Relaxed structures: Pm-3m TaIr3(110) on P4/mcc TaTe4(110)

3 cells of TaIr3(110) on 1 of TaTe4(110), with [1-11] along [001]; the film is strained by +2.0% and −2.7% in the plane and +0.5% along its normal. The learned potential PET-MAD placed the film on the substrate, for up to three pairs of terminations. DFT then relaxed up to 6 Å on each side of the interface, with the rest of the substrate held and the rest of the film rigid, and the same atoms of each slab alone.

The interface (45 Ir, 21 Ta and 24 Te atoms), relaxed in r2SCAN+rVV10:
90
Lattice="6.8657 0 0 0 9.2654 0 0 0 40.32" pbc="T T F"
Te 3.433 0.589 6.584
Te 6.863 8.676 6.592
Te 0 1.976 7.567
Te 3.429 7.295 7.572
Ta 5.152 -0.001 8.809
Ta 1.718 9.264 8.809
Te 3.433 2.22 9.499
Te 0.001 7.04 9.504
Te 6.862 0.847 10.977
Te 6.864 3.736 11.043
Te 3.431 5.53 11.041
Te 3.432 8.413 10.977
Te 3.433 2.474 12.402
Te 0 6.792 12.402
Ta 1.716 4.633 13.247
Ta 5.149 4.633 13.247
Te 0 2.474 14.092
Te 3.433 6.792 14.092
Te 3.436 3.731 15.383
Te 0.005 5.507 15.393
Te 3.484 0.754 15.74
Te 0.034 8.458 15.736
Te 3.484 7.011 17.027
Te 0.029 2.154 17.059
Ta 1.782 9.227 17.887
Ta 5.189 9.187 17.928
Te 3.487 2.089 18.899
Te 0.055 7.092 18.953
Te 3.465 8.023 19.888
Te 0.241 1.137 20.061
Ir 5.03 0.168 21.428
Ir 2.825 1.744 21.463
Ir 0.452 3.256 21.542
Ir 2.741 6.236 21.544
Ir 0.476 7.831 21.462
Ir 5.051 4.783 21.565
Ta 5.104 7.095 22.749
Ta 2.772 3.95 22.778
Ir 0.489 5.542 22.846
Ir 2.761 8.635 22.836
Ta 0.514 0.92 22.903
Ir 5.074 2.468 22.86
Ir 5.066 0.144 24.2
Ir 2.776 1.668 24.231
Ir 0.494 3.234 24.239
Ir 5.057 4.782 24.225
Ir 2.777 6.32 24.227
Ir 0.47 7.869 24.224
Ir 0.482 0.914 25.592
Ta 5.069 2.46 25.559
Ir 2.785 4 25.589
Ta 0.497 5.55 25.566
Ir 5.064 7.09 25.567
Ta 2.773 8.623 25.553
Ir 5.066 0.139 26.962
Ir 2.778 1.683 26.96
Ir 0.489 3.227 26.962
Ir 5.067 4.772 26.96
Ir 2.778 6.316 26.962
Ir 0.49 7.86 26.96
Ta 0.489 0.911 28.342
Ir 5.067 2.456 28.342
Ta 2.778 3.999 28.342
Ir 0.49 5.545 28.342
Ta 5.067 7.088 28.342
Ir 2.778 8.633 28.342
Ir 5.067 0.137 29.726
Ir 2.777 1.685 29.727
Ir 0.49 3.225 29.726
Ir 5.065 4.773 29.727
Ir 2.778 6.314 29.726
Ir 0.488 7.861 29.727
Ir 0.49 0.911 31.118
Ta 5.063 2.454 31.116
Ir 2.778 3.999 31.118
Ta 0.486 5.543 31.116
Ir 5.067 7.088 31.118
Ta 2.775 8.631 31.116
Ir 5.081 0.129 32.55
Ir 2.76 1.69 32.549
Ir 0.504 3.217 32.55
Ir 5.049 4.778 32.549
Ir 2.793 6.305 32.55
Ir 0.472 7.867 32.549
Ta 0.487 0.908 33.719
Ir 5.069 2.452 33.746
Ta 2.776 3.997 33.719
Ir 0.492 5.54 33.746
Ta 5.065 7.085 33.719
Ir 2.781 8.629 33.746

The strained slab of Pm-3m TaIr3(110) alone (45 Ir and 15 Ta atoms), relaxed in r2SCAN+rVV10:
60
Lattice="6.8657 0 0 0 9.2654 0 0 0 25.6" pbc="T T F"
Ir 5.1 0.057 6.708
Ir 2.782 1.671 6.707
Ir 0.523 3.146 6.708
Ir 5.07 4.759 6.707
Ir 2.811 6.234 6.708
Ir 0.493 7.848 6.707
Ta 0.508 0.864 7.931
Ta 2.796 3.953 7.931
Ta 5.085 7.041 7.931
Ir 5.085 2.408 7.995
Ir 0.508 5.497 7.995
Ir 2.796 8.585 7.995
Ir 5.096 0.101 9.374
Ir 2.785 1.627 9.374
Ir 0.519 3.189 9.374
Ir 5.074 4.716 9.374
Ir 2.807 6.278 9.374
Ir 0.497 7.804 9.374
Ir 0.508 0.864 10.734
Ta 5.085 2.408 10.724
Ir 2.796 3.953 10.734
Ta 0.508 5.497 10.724
Ir 5.085 7.041 10.734
Ta 2.796 8.585 10.724
Ir 5.085 0.091 12.106
Ir 2.797 1.636 12.104
Ir 0.508 3.18 12.106
Ir 5.085 4.725 12.104
Ir 2.796 6.268 12.106
Ir 0.508 7.813 12.104
Ta 0.508 0.864 13.486
Ir 5.085 2.409 13.486
Ta 2.797 3.952 13.486
Ir 0.508 5.498 13.486
Ta 5.085 7.041 13.486
Ir 2.797 8.586 13.486
Ir 5.086 0.09 14.87
Ir 2.795 1.637 14.871
Ir 0.508 3.178 14.87
Ir 5.084 4.726 14.871
Ir 2.797 6.267 14.87
Ir 0.507 7.814 14.871
Ir 0.508 0.864 16.262
Ta 5.082 2.407 16.259
Ir 2.797 3.952 16.262
Ta 0.505 5.496 16.259
Ir 5.085 7.041 16.262
Ta 2.793 8.584 16.259
Ir 5.1 0.081 17.693
Ir 2.779 1.643 17.693
Ir 0.523 3.17 17.693
Ir 5.068 4.731 17.693
Ir 2.811 6.258 17.693
Ir 0.49 7.82 17.693
Ta 0.506 0.861 18.863
Ir 5.088 2.405 18.89
Ta 2.795 3.95 18.863
Ir 0.511 5.493 18.89
Ta 5.083 7.038 18.863
Ir 2.8 8.582 18.89

The interface (45 Ir, 21 Ta and 24 Te atoms), relaxed in r2SCAN+rVV10:
90
Lattice="6.8657 0 0 0 9.2654 0 0 0 40.32" pbc="T T F"
Te 3.433 0.589 6.558
Te 6.863 8.676 6.565
Te 0 1.976 7.54
Te 3.429 7.295 7.545
Ta 5.152 -0.001 8.782
Ta 1.718 9.264 8.782
Te 3.433 2.22 9.472
Te 0.001 7.04 9.477
Te 6.862 0.847 10.95
Te 6.864 3.736 11.016
Te 3.431 5.53 11.014
Te 3.432 8.413 10.951
Te 3.433 2.474 12.375
Te 0 6.792 12.375
Ta 1.716 4.633 13.22
Ta 5.149 4.633 13.22
Te 0 2.474 14.065
Te 3.433 6.792 14.065
Te 3.43 3.727 15.35
Te 0.002 5.541 15.35
Te 3.424 0.744 15.701
Te 0.009 8.525 15.702
Te -0.001 2.189 17.046
Te 3.433 7.083 17.047
Ta 1.716 0.005 17.915
Ta 5.149 0.004 17.873
Te 3.451 2.183 18.802
Te 6.848 7.093 18.805
Te 0.078 1.194 20.047
Te 3.355 8.089 20.047
Ir 5.149 0.01 21.527
Ta 2.9 1.62 21.53
Ta 0.532 7.666 21.531
Ir 0.598 3.195 21.581
Ta 5.149 4.643 21.646
Ir 2.833 6.09 21.582
Ir 0.577 0.78 22.833
Ir 5.117 2.345 22.8
Ir 2.882 3.852 22.819
Ir 0.549 5.433 22.819
Ir 5.179 6.941 22.801
Ir 2.855 8.505 22.833
Ir 5.148 4.643 24.248
Ta 5.149 0.01 24.257
Ir 2.86 1.54 24.252
Ta 0.575 3.086 24.273
Ta 2.856 6.2 24.274
Ir 0.571 7.745 24.251
Ir 0.569 0.783 25.63
Ir 5.146 2.333 25.638
Ir 2.859 3.865 25.633
Ir 0.572 5.421 25.633
Ir 5.151 6.953 25.638
Ir 2.862 8.503 25.63
Ir 5.149 0.011 27.012
Ta 2.86 1.554 27.012
Ir 0.572 3.099 27.012
Ta 5.149 4.642 27.012
Ir 2.86 6.188 27.012
Ta 0.572 7.731 27.012
Ir 0.572 0.782 28.392
Ir 5.148 2.326 28.395
Ir 2.86 3.87 28.392
Ir 0.571 5.414 28.395
Ir 5.149 6.959 28.392
Ir 2.86 8.503 28.395
Ta 5.147 0.01 29.79
Ir 2.86 1.554 29.771
Ta 0.57 3.099 29.79
Ir 5.149 4.643 29.771
Ta 2.859 6.187 29.79
Ir 0.571 7.732 29.771
Ir 0.57 0.781 31.133
Ir 5.148 2.326 31.134
Ir 2.858 3.869 31.133
Ir 0.571 5.414 31.134
Ir 5.147 6.958 31.133
Ir 2.859 8.503 31.134
Ir 5.152 0.01 32.499
Ir 0.575 3.099 32.499
Ir 2.864 6.187 32.499
Ta 2.863 1.555 32.602
Ta 5.151 4.643 32.602
Ta 0.574 7.732 32.602
Ir 0.583 0.764 33.787
Ir 5.139 2.343 33.789
Ir 2.872 3.852 33.787
Ir 0.562 5.431 33.789
Ir 5.16 6.941 33.787
Ir 2.851 8.52 33.789

The strained slab of Pm-3m TaIr3(110) alone (45 Ir and 15 Ta atoms), relaxed in r2SCAN+rVV10:
60
Lattice="6.8657 0 0 0 9.2654 0 0 0 25.6" pbc="T T F"
Ir 5.147 0.014 6.719
Ir 0.57 3.103 6.719
Ir 2.858 6.192 6.719
Ta 2.858 1.559 6.762
Ta 5.147 4.647 6.762
Ta 0.57 7.736 6.762
Ir 0.582 0.784 7.88
Ir 5.134 2.334 7.88
Ir 2.871 3.873 7.88
Ir 0.557 5.422 7.88
Ir 5.159 6.961 7.88
Ir 2.846 8.511 7.88
Ir 2.858 1.559 9.324
Ir 5.147 4.648 9.324
Ir 0.569 7.736 9.324
Ta 5.147 0.015 9.371
Ta 0.569 3.103 9.371
Ta 2.858 6.192 9.371
Ir 0.569 0.78 10.735
Ir 5.147 2.337 10.735
Ir 2.858 3.869 10.735
Ir 0.57 5.426 10.735
Ir 5.147 6.957 10.735
Ir 2.858 8.514 10.735
Ir 5.147 0.015 12.114
Ta 2.858 1.558 12.114
Ir 0.57 3.104 12.114
Ta 5.147 4.647 12.114
Ir 2.858 6.192 12.114
Ta 0.57 7.735 12.114
Ir 0.57 0.786 13.494
Ir 5.146 2.33 13.497
Ir 2.858 3.875 13.494
Ir 0.569 5.419 13.497
Ir 5.147 6.963 13.494
Ir 2.858 8.507 13.497
Ta 5.146 0.015 14.892
Ir 2.858 1.559 14.872
Ta 0.569 3.103 14.892
Ir 5.147 4.648 14.872
Ta 2.857 6.192 14.892
Ir 0.57 7.736 14.872
Ir 0.568 0.785 16.235
Ir 5.146 2.33 16.236
Ir 2.857 3.874 16.235
Ir 0.569 5.419 16.236
Ir 5.145 6.962 16.235
Ir 2.858 8.507 16.236
Ir 5.15 0.015 17.601
Ir 0.573 3.103 17.601
Ir 2.862 6.192 17.601
Ta 2.861 1.559 17.704
Ta 5.149 4.648 17.704
Ta 0.572 7.736 17.704
Ir 0.582 0.768 18.888
Ir 5.138 2.347 18.891
Ir 2.87 3.857 18.888
Ir 0.56 5.436 18.891
Ir 5.159 6.945 18.888
Ir 2.849 8.524 18.891
